Relaxed structures: Ta7In

Hydrostatic pressure was applied to Ta7In. The atoms and the lattice relaxed at each pressure.

Ta7In (Cmmm), relaxed in PBEsol (Quantum ESPRESSO):
{"group": "Cmmm", "cell": {"a": 6.576, "b": 12.992, "c": 3.367}, "sites": [["In", "2b", 0, 0.5, 0], ["Ta", "2a", 0, 0, 0], ["Ta", "4i", 0, 0.2567, 0], ["Ta", "8q", 0.2319, 0.13, 0.5]]}

Ta7In (Cmmm), at 3 GPa, relaxed in r2SCAN (VASP):
{"group": "Cmmm", "cell": {"a": 6.591, "b": 13.051, "c": 3.381}, "sites": [["In", "2b", 0, 0.5, 0], ["Ta", "2a", 0, 0, 0], ["Ta", "4i", 0, 0.2566, 0], ["Ta", "8q", 0.2321, 0.1299, 0.5]]}

Ta7In (Cmmm), at 3 GPa, relaxed in PBEsol (Quantum ESPRESSO):
{"group": "Cmmm", "cell": {"a": 6.539, "b": 12.92, "c": 3.353}, "sites": [["In", "2b", 0, 0.5, 0], ["Ta", "2a", 0, 0, 0], ["Ta", "4i", 0, 0.2569, 0], ["Ta", "8q", 0.2325, 0.1297, 0.5]]}

Ta7In (Cmmm), at 6 GPa, relaxed in r2SCAN (VASP):
{"group": "Cmmm", "cell": {"a": 6.557, "b": 12.981, "c": 3.367}, "sites": [["In", "2b", 0, 0.5, 0], ["Ta", "2a", 0, 0, 0], ["Ta", "4i", 0, 0.2568, 0], ["Ta", "8q", 0.2326, 0.1297, 0.5]]}

Ta7In (Cmmm), at 6 GPa, relaxed in PBEsol (Quantum ESPRESSO):
{"group": "Cmmm", "cell": {"a": 6.505, "b": 12.853, "c": 3.339}, "sites": [["In", "2b", 0, 0.5, 0], ["Ta", "2a", 0, 0, 0], ["Ta", "4i", 0, 0.257, 0], ["Ta", "8q", 0.233, 0.1295, 0.5]]}

Ta7In (Cmmm), at 9 GPa, relaxed in r2SCAN (VASP):
{"group": "Cmmm", "cell": {"a": 6.524, "b": 12.916, "c": 3.353}, "sites": [["In", "2b", 0, 0.5, 0], ["Ta", "2a", 0, 0, 0], ["Ta", "4i", 0, 0.2569, 0], ["Ta", "8q", 0.233, 0.1295, 0.5]]}

Ta7In (Cmmm), at 9 GPa, relaxed in PBEsol (Quantum ESPRESSO):
{"group": "Cmmm", "cell": {"a": 6.474, "b": 12.79, "c": 3.325}, "sites": [["In", "2b", 0, 0.5, 0], ["Ta", "2a", 0, 0, 0], ["Ta", "4i", 0, 0.2572, 0], ["Ta", "8q", 0.2334, 0.1293, 0.5]]}
